Relaxed structures: P63/mmc WS2(0001) on F-43m AlP(110)

10 cells of WS2(0001) on 4 of AlP(110), with [1-100] along [001]; the film is strained by −0.4% and −2.4% in the plane and +1.2% along its normal. The learned potential PET-MAD placed the film on the substrate, for up to three pairs of terminations. DFT then relaxed up to 6 Å on each side of the interface, with the rest of the substrate held and the rest of the film rigid, and the same atoms of each slab alone.

The strained slab of P63/mmc WS2(0001) alone (80 S and 40 W atoms), relaxed in r2SCAN+rVV10:
120
Lattice="0 5.4636 0 -15.4534 0 0 0 0 35.84" pbc="T T F"
S -14.444 2.619 6.888
S -11.354 2.619 6.888
S -8.263 2.619 6.888
S -5.173 2.619 6.888
S -2.082 2.62 6.888
S -12.899 5.352 6.888
S -9.808 5.352 6.888
S -6.718 5.352 6.888
S -3.627 5.351 6.888
S -0.536 5.352 6.888
W -12.899 1.703 8.467
W -9.808 1.703 8.467
W -6.718 1.703 8.467
W -3.627 1.703 8.467
W -0.536 1.703 8.467
W -14.444 4.435 8.466
W -11.354 4.435 8.466
W -8.263 4.435 8.466
W -5.172 4.435 8.467
W -2.082 4.435 8.467
S -14.444 2.62 10.044
S -11.354 2.62 10.044
S -8.263 2.62 10.044
S -5.172 2.62 10.044
S -2.082 2.62 10.044
S -12.899 5.351 10.044
S -9.808 5.351 10.044
S -6.718 5.351 10.044
S -3.627 5.351 10.044
S -0.536 5.351 10.044
S -14.442 0.825 13.177
S -11.351 0.825 13.177
S -8.26 0.825 13.177
S -5.17 0.825 13.177
S -2.079 0.825 13.177
S -12.896 3.557 13.177
S -9.806 3.557 13.177
S -6.715 3.557 13.177
S -3.624 3.557 13.177
S -0.534 3.557 13.177
W -12.897 1.741 14.754
W -9.806 1.741 14.754
W -6.715 1.741 14.754
W -3.625 1.741 14.754
W -0.534 1.741 14.754
W -14.442 4.473 14.754
W -11.351 4.473 14.754
W -8.261 4.473 14.754
W -5.17 4.473 14.754
W -2.079 4.473 14.754
S -14.441 0.826 16.33
S -11.351 0.826 16.33
S -8.26 0.826 16.33
S -5.17 0.826 16.33
S -2.079 0.826 16.33
S -12.896 3.558 16.33
S -9.806 3.558 16.33
S -6.715 3.558 16.33
S -3.624 3.558 16.33
S -0.533 3.558 16.33
S -12.904 1.735 19.468
S -9.813 1.735 19.468
S -6.723 1.735 19.468
S -3.632 1.735 19.468
S -0.541 1.735 19.468
S -14.449 4.467 19.468
S -11.359 4.467 19.468
S -8.268 4.467 19.468
S -5.177 4.467 19.468
S -2.087 4.467 19.468
W -14.45 0.819 21.045
W -11.359 0.819 21.045
W -8.268 0.819 21.045
W -5.178 0.819 21.045
W -2.087 0.819 21.045
W -12.904 3.551 21.045
W -9.814 3.551 21.045
W -6.723 3.551 21.045
W -3.632 3.551 21.045
W -0.542 3.551 21.045
S -12.904 1.735 22.621
S -9.813 1.735 22.621
S -6.723 1.735 22.621
S -3.632 1.735 22.621
S -0.541 1.735 22.621
S -14.449 4.467 22.621
S -11.358 4.467 22.621
S -8.268 4.467 22.621
S -5.177 4.467 22.621
S -2.087 4.467 22.621
S -14.458 0.815 25.675
S -11.367 0.815 25.675
S -8.276 0.815 25.675
S -5.186 0.815 25.675
S -2.095 0.815 25.675
S -12.912 3.547 25.675
S -9.822 3.547 25.675
S -6.731 3.547 25.675
S -3.64 3.547 25.675
S -0.549 3.547 25.675
W -12.913 1.731 27.252
W -9.822 1.731 27.252
W -6.731 1.731 27.252
W -3.641 1.731 27.252
W -0.55 1.731 27.252
W -14.458 4.462 27.252
W -11.367 4.462 27.252
W -8.277 4.462 27.252
W -5.186 4.462 27.252
W -2.095 4.462 27.252
S -14.456 0.816 28.827
S -11.365 0.816 28.827
S -8.275 0.816 28.827
S -5.184 0.816 28.827
S -2.093 0.816 28.827
S -12.911 3.548 28.827
S -9.82 3.548 28.827
S -6.729 3.548 28.827
S -3.639 3.548 28.827
S -0.548 3.548 28.827
